Relaxed point defects in CaMg9Au2 (I41/amd)

Each is one defect in a periodic cell, named by the atoms that it adds and removes. Nearby atoms may have rearranged, and its site needn't be the most stable one. Unless it was free, the lattice is the bulk crystal's, which may come from another functional.

One Au vacancy (Au11Ca6Mg54), relaxed in r2SCAN:
71
Lattice="0 11.8773 0 5.9387 -5.9387 11.3718 23.7547 0 22.7436" pbc="T T T"
Mg 1.462 5.364 1.415
Mg 2.355 7.45 3.329
Mg 2.324 10.355 3.322
Mg 2.324 1.523 4.259
Mg 2.355 4.427 4.252
Mg 4.462 -0.607 5.218
Mg 4.477 6.559 5.223
Mg 5.939 8.899 6.627
Au 5.939 0.077 7.533
Au 5.939 5.967 7.574
Mg 8.317 7.468 8.05
Mg 8.254 10.38 8.048
Mg 5.939 2.968 8.505
Au 8.908 2.969 9.476
Mg 7.397 0.621 9.925
Mg 7.4 5.333 9.918
Ca 5.939 -2.974 10.44
Mg 9.499 -1.53 10.903
Mg 9.562 7.436 10.905
Au 11.877 5.862 11.42
Au 11.877 11.849 11.379
Mg 9.522 1.498 11.833
Mg 9.479 4.412 11.841
Mg 11.877 8.917 12.326
Mg 7.394 -5.309 12.753
Au 8.887 -2.97 13.269
Mg 10.416 -0.62 13.73
Mg 13.339 -0.62 13.73
Mg 10.4 6.546 13.735
Mg 13.354 6.546 13.735
Ca 11.877 2.962 14.203
Mg 15.492 7.461 15.631
Mg 15.461 10.366 15.624
Ca 11.877 -2.962 16.122
Mg 13.339 0.62 16.595
Mg 13.354 5.332 16.59
Au 14.867 2.97 17.056
Mg 16.354 0.575 17.538
Mg 16.36 5.309 17.572
Ca 17.816 8.946 18.048
Mg 14.275 -4.412 18.484
Mg 14.233 -1.498 18.492
Ca 17.816 2.974 19.885
Mg 16.358 -0.621 20.4
Mg 19.274 -0.621 20.4
Mg 16.355 6.544 20.407
Mg 19.277 6.544 20.407
Au 20.785 8.908 20.848
Mg 17.816 -2.968 21.82
Mg 20.131 1.497 22.277
Mg 20.194 4.409 22.275
Mg 20.214 -1.526 23.213
Mg 20.172 7.437 23.205
Ca 23.755 8.87 23.649
Mg 22.299 0.63 24.125
Mg 22.293 5.364 24.159
Au 20.806 2.969 24.641
Mg 23.755 3.057 25.512
Mg 21.399 -4.427 26.073
Mg 21.431 -1.523 26.066
Au 23.755 5.939 26.534
Mg 23.755 -3.057 27.556
Au 26.703 -2.969 28.427
Mg 25.21 -0.63 28.943
Mg 25.216 6.514 28.91
Mg 27.295 1.526 29.855
Mg 27.338 4.44 29.864
Mg 27.315 -4.409 30.793
Mg 27.378 -1.497 30.792
Mg 28.235 0.621 32.669
Mg 28.232 5.333 32.661

One Mg vacancy (Au12Ca6Mg53), relaxed in r2SCAN:
71
Lattice="0 11.8773 0 5.9387 -5.9387 11.3718 23.7547 0 22.7436" pbc="T T T"
Mg 1.752 -0.313 2.151
Mg 2.691 8.216 3.102
Mg 2.419 1.775 4.349
Mg 3.845 -0.947 4.712
Mg 4.267 6.684 5.201
Mg 5.73 9.169 6.482
Au 5.821 5.454 7.241
Au 5.942 -0.043 7.712
Mg 8.237 10.236 7.993
Mg 7.652 7.29 8.15
Mg 5.873 2.916 8.359
Au 9.395 3 9.229
Mg 7.511 0.775 9.908
Mg 7.521 4.929 10.035
Ca 5.85 -2.635 10.43
Mg 9.423 -1.489 10.902
Mg 9.129 7.422 11.141
Mg 9.837 1.568 11.65
Mg 9.91 4.493 11.805
Mg 11.742 9.005 12.202
Mg 7.599 -0.235 12.805
Au 9.053 -2.733 13.401
Mg 13.535 7.003 13.564
Mg 10.667 -0.376 13.76
Mg 10.6 6.721 13.785
Mg 13.703 10.877 13.855
Ca 12.108 3.096 14.205
Mg 15.314 4.759 14.676
Mg 15.402 7.965 15.646
Mg 16.314 10.891 15.797
Ca 11.665 -2.696 16.148
Mg 12.841 5.77 16.413
Mg 13.199 0.605 16.463
Au 14.12 3.266 16.68
Mg 16.12 5.275 17.42
Mg 16.012 1.592 17.643
Ca 17.784 8.769 18.109
Mg 14.41 -1.497 18.308
Mg 14.235 -4.444 18.486
Ca 18.039 3.071 20.045
Mg 16.374 -0.26 20.278
Mg 16.452 6.36 20.268
Mg 19.315 -0.478 20.402
Mg 19.353 6.531 20.42
Au 20.699 8.908 20.814
Mg 17.95 -2.89 21.598
Mg 20.478 1.572 22.208
Mg 20.35 4.464 22.332
Au 17.896 0.418 22.631
Au 17.899 5.67 22.631
Mg 20.18 -1.414 23.18
Mg 20.047 7.412 23.241
Ca 23.565 8.834 23.642
Mg 22.649 0.481 24.043
Mg 22.487 5.579 24.187
Au 21.517 3.017 24.373
Mg 24.065 2.849 25.329
Mg 21.299 -4.164 26.019
Au 23.955 6.875 26.195
Au 23.624 0.385 26.749
Mg 25.874 4.759 26.893
Mg 23.984 -2.481 27.179
Au 26.36 -2.982 28.689
Mg 24.814 -5.267 28.916
Mg 25.025 -0.425 28.999
Mg 27.039 4.307 29.724
Mg 27.414 1.344 29.768
Mg 27.446 -4.507 30.734
Mg 27.269 -1.515 30.804
Mg 28.318 5.217 32.536
Mg 28.246 0.705 32.685
